Relaxed surfaces of NiPt2 (P-3m1)

Miller indices refer to the conventional cell with roughly a = 2.7 Å, c = 6.5 Å. A slab's termination, or an adsorbate's site, needn't be the most stable one. Unless it was free, the lattice is the bulk crystal's, which may come from another functional.

A (0001) slab (2 Ni and 4 Pt atoms), relaxed in RPBE:
6
Lattice="2.7687 0 0 -1.3843 2.3978 0 0 0 25.0105" pbc="T T F"
Pt 1.384 0.799 7.119
Ni 0 0 9.201
Pt 0 1.599 11.288
Pt 1.384 0.799 13.723
Ni 0 0 15.81
Pt 0 1.599 17.891

A (0001) slab with H added as an adsorbate (1 H, 14 Ni and 28 Pt atoms, net moment 0.8 μB), relaxed in RPBE with the first 21 atoms held:
43
Lattice="-1.3843 7.1933 0 -6.9217 2.3978 0 0 0 25.0105" pbc="T T F"
Pt -1.384 0.799 5.869
Pt -5.537 3.197 5.869
Pt -2.769 3.197 5.869
Pt -6.922 5.595 5.869
Pt -4.153 5.595 5.869
Pt -1.384 5.595 5.869
Pt -5.537 7.993 5.869
Ni 0 0 7.951
Ni -4.153 2.398 7.951
Ni -1.384 2.398 7.951
Ni -5.537 4.796 7.951
Ni -2.769 4.796 7.951
Ni -6.922 7.193 7.951
Ni -4.153 7.193 7.951
Pt -2.769 1.599 10.038
Pt -6.922 3.996 10.038
Pt -4.153 3.996 10.038
Pt -1.384 3.996 10.038
Pt -5.537 6.394 10.038
Pt -2.769 6.394 10.038
Pt -6.922 8.792 10.038
Pt -1.386 0.8 12.473
Pt -5.537 3.195 12.473
Pt -2.77 3.197 12.475
Pt -6.92 5.596 12.473
Pt -4.153 5.596 12.475
Pt -1.383 5.594 12.475
Pt -5.537 7.993 12.483
Ni -4.155 2.395 14.571
Ni -1.391 2.393 14.557
Ni -5.538 4.804 14.557
Ni -2.769 4.796 14.557
Ni -6.918 7.193 14.571
Ni -4.154 7.196 14.571
Ni -8.298 9.587 14.557
Pt -6.922 3.996 16.64
Pt -4.154 4.012 16.647
Pt -1.397 3.988 16.647
Pt -2.755 6.387 16.647
Pt -2.739 1.616 16.695
Pt -5.537 6.36 16.695
Pt -6.951 8.809 16.695
H -5.537 7.993 17.587

A (0001) slab with H added as an adsorbate (1 H, 14 Ni and 28 Pt atoms, net moment 0.8 μB), relaxed in RPBE with the first 21 atoms held:
43
Lattice="-1.3843 7.1933 0 -6.9217 2.3978 0 0 0 25.0105" pbc="T T F"
Pt -1.384 0.799 5.869
Pt -5.537 3.197 5.869
Pt -2.769 3.197 5.869
Pt -6.922 5.595 5.869
Pt -4.153 5.595 5.869
Pt -1.384 5.595 5.869
Pt -5.537 7.993 5.869
Ni 0 0 7.951
Ni -4.153 2.398 7.951
Ni -1.384 2.398 7.951
Ni -5.537 4.796 7.951
Ni -2.769 4.796 7.951
Ni -6.922 7.193 7.951
Ni -4.153 7.193 7.951
Pt -2.769 1.599 10.038
Pt -6.922 3.996 10.038
Pt -4.153 3.996 10.038
Pt -1.384 3.996 10.038
Pt -5.537 6.394 10.038
Pt -2.769 6.394 10.038
Pt -6.922 8.792 10.038
Pt -1.384 0.799 12.478
Pt -5.538 3.196 12.478
Pt -2.769 3.197 12.471
Pt -6.921 5.594 12.474
Pt -4.153 5.595 12.474
Pt -1.385 5.595 12.478
Pt -5.538 7.992 12.474
Ni 0 0 14.575
Ni -4.158 2.396 14.559
Ni -1.38 2.394 14.559
Ni -5.544 4.791 14.559
Ni -2.768 4.801 14.559
Ni -6.922 7.201 14.559
Ni -4.146 7.189 14.559
Pt -2.784 1.605 16.643
Pt -4.14 4.006 16.643
Pt -1.383 3.98 16.643
Pt -5.537 6.394 16.644
Pt -6.922 4.029 16.699
Pt -2.797 6.377 16.699
Pt -6.893 8.776 16.699
H 0 0 17.586

A (0001) slab with H added as an adsorbate (1 H, 14 Ni and 28 Pt atoms, net moment 0.7 μB), relaxed in RPBE with the first 21 atoms held:
43
Lattice="-1.3843 7.1933 0 -6.9217 2.3978 0 0 0 25.0105" pbc="T T F"
Pt -1.384 0.799 5.869
Pt -5.537 3.197 5.869
Pt -2.769 3.197 5.869
Pt -6.922 5.595 5.869
Pt -4.153 5.595 5.869
Pt -1.384 5.595 5.869
Pt -5.537 7.993 5.869
Ni 0 0 7.951
Ni -4.153 2.398 7.951
Ni -1.384 2.398 7.951
Ni -5.537 4.796 7.951
Ni -2.769 4.796 7.951
Ni -6.922 7.193 7.951
Ni -4.153 7.193 7.951
Pt -2.769 1.599 10.038
Pt -6.922 3.996 10.038
Pt -4.153 3.996 10.038
Pt -1.384 3.996 10.038
Pt -5.537 6.394 10.038
Pt -2.769 6.394 10.038
Pt -6.922 8.792 10.038
Pt -1.385 0.798 12.48
Pt -5.536 3.197 12.48
Pt -2.77 3.199 12.475
Pt -6.922 5.596 12.48
Pt -4.15 5.595 12.475
Pt -1.386 5.593 12.475
Pt -5.537 7.993 12.474
Ni -6.922 2.443 14.57
Ni -4.149 2.396 14.562
Ni -1.345 2.375 14.57
Ni -5.576 4.773 14.57
Ni -2.769 4.796 14.569
Ni -6.922 7.197 14.562
Ni -4.156 7.191 14.562
Pt -2.772 1.6 16.64
Pt -4.152 3.999 16.641
Pt -1.387 3.996 16.641
Pt -5.534 6.396 16.64
Pt -2.767 6.392 16.641
Pt -6.922 8.788 16.64
Pt -6.922 3.996 16.784
H -6.922 3.996 18.356

A (0001) slab with S added as an adsorbate (14 Ni, 28 Pt and 1 S atoms, net moment 2 μB), relaxed in RPBE with the first 21 atoms held:
43
Lattice="-1.3843 7.1933 0 -6.9217 2.3978 0 0 0 25.0105" pbc="T T F"
Pt -1.384 0.799 5.869
Pt -5.537 3.197 5.869
Pt -2.769 3.197 5.869
Pt -6.922 5.595 5.869
Pt -4.153 5.595 5.869
Pt -1.384 5.595 5.869
Pt -5.537 7.993 5.869
Ni 0 0 7.951
Ni -4.153 2.398 7.951
Ni -1.384 2.398 7.951
Ni -5.537 4.796 7.951
Ni -2.769 4.796 7.951
Ni -6.922 7.193 7.951
Ni -4.153 7.193 7.951
Pt -2.769 1.599 10.038
Pt -6.922 3.996 10.038
Pt -4.153 3.996 10.038
Pt -1.384 3.996 10.038
Pt -5.537 6.394 10.038
Pt -2.769 6.394 10.038
Pt -6.922 8.792 10.038
Pt -1.384 0.799 12.476
Pt -5.537 3.196 12.475
Pt -2.769 3.198 12.475
Pt -6.922 5.593 12.473
Pt -4.154 5.594 12.475
Pt -1.385 5.596 12.473
Pt -5.536 7.993 12.473
Ni -6.922 7.193 14.544
Ni -0.015 0.012 14.569
Ni -4.102 2.374 14.567
Ni -1.388 2.379 14.569
Ni -5.584 4.763 14.567
Ni -2.774 4.852 14.567
Ni -4.135 7.2 14.569
Pt -4.153 3.996 16.61
Pt -1.384 4.02 16.623
Pt -5.558 6.382 16.623
Pt -6.901 8.78 16.623
Pt -2.821 1.626 16.75
Pt -6.871 4.028 16.75
Pt -2.766 6.335 16.75
S -1.384 0.799 18.372

A (0001) slab with S added as an adsorbate (14 Ni, 28 Pt and 1 S atoms, net moment 1.9 μB), relaxed in RPBE with the first 21 atoms held:
43
Lattice="-1.3843 7.1933 0 -6.9217 2.3978 0 0 0 25.0105" pbc="T T F"
Pt -1.384 0.799 5.869
Pt -5.537 3.197 5.869
Pt -2.769 3.197 5.869
Pt -6.922 5.595 5.869
Pt -4.153 5.595 5.869
Pt -1.384 5.595 5.869
Pt -5.537 7.993 5.869
Ni 0 0 7.951
Ni -4.153 2.398 7.951
Ni -1.384 2.398 7.951
Ni -5.537 4.796 7.951
Ni -2.769 4.796 7.951
Ni -6.922 7.193 7.951
Ni -4.153 7.193 7.951
Pt -2.769 1.599 10.038
Pt -6.922 3.996 10.038
Pt -4.153 3.996 10.038
Pt -1.384 3.996 10.038
Pt -5.537 6.394 10.038
Pt -2.769 6.394 10.038
Pt -6.922 8.792 10.038
Pt -1.385 0.802 12.477
Pt -5.535 3.197 12.477
Pt -2.769 3.197 12.482
Pt -6.924 5.598 12.467
Pt -4.155 5.591 12.467
Pt -1.386 5.593 12.477
Pt -5.533 7.993 12.467
Ni 0 0 14.562
Ni -4.189 2.358 14.561
Ni -1.332 2.386 14.561
Ni -5.595 4.785 14.559
Ni -2.785 4.847 14.561
Ni -4.115 7.148 14.559
Ni -6.901 7.249 14.559
Pt -2.782 1.608 16.607
Pt -4.138 4.003 16.607
Pt -1.386 3.98 16.607
Pt -5.537 6.394 16.623
Pt -6.925 4.053 16.763
Pt -2.816 6.363 16.763
Pt -6.871 8.766 16.763
S 0 0 18.389
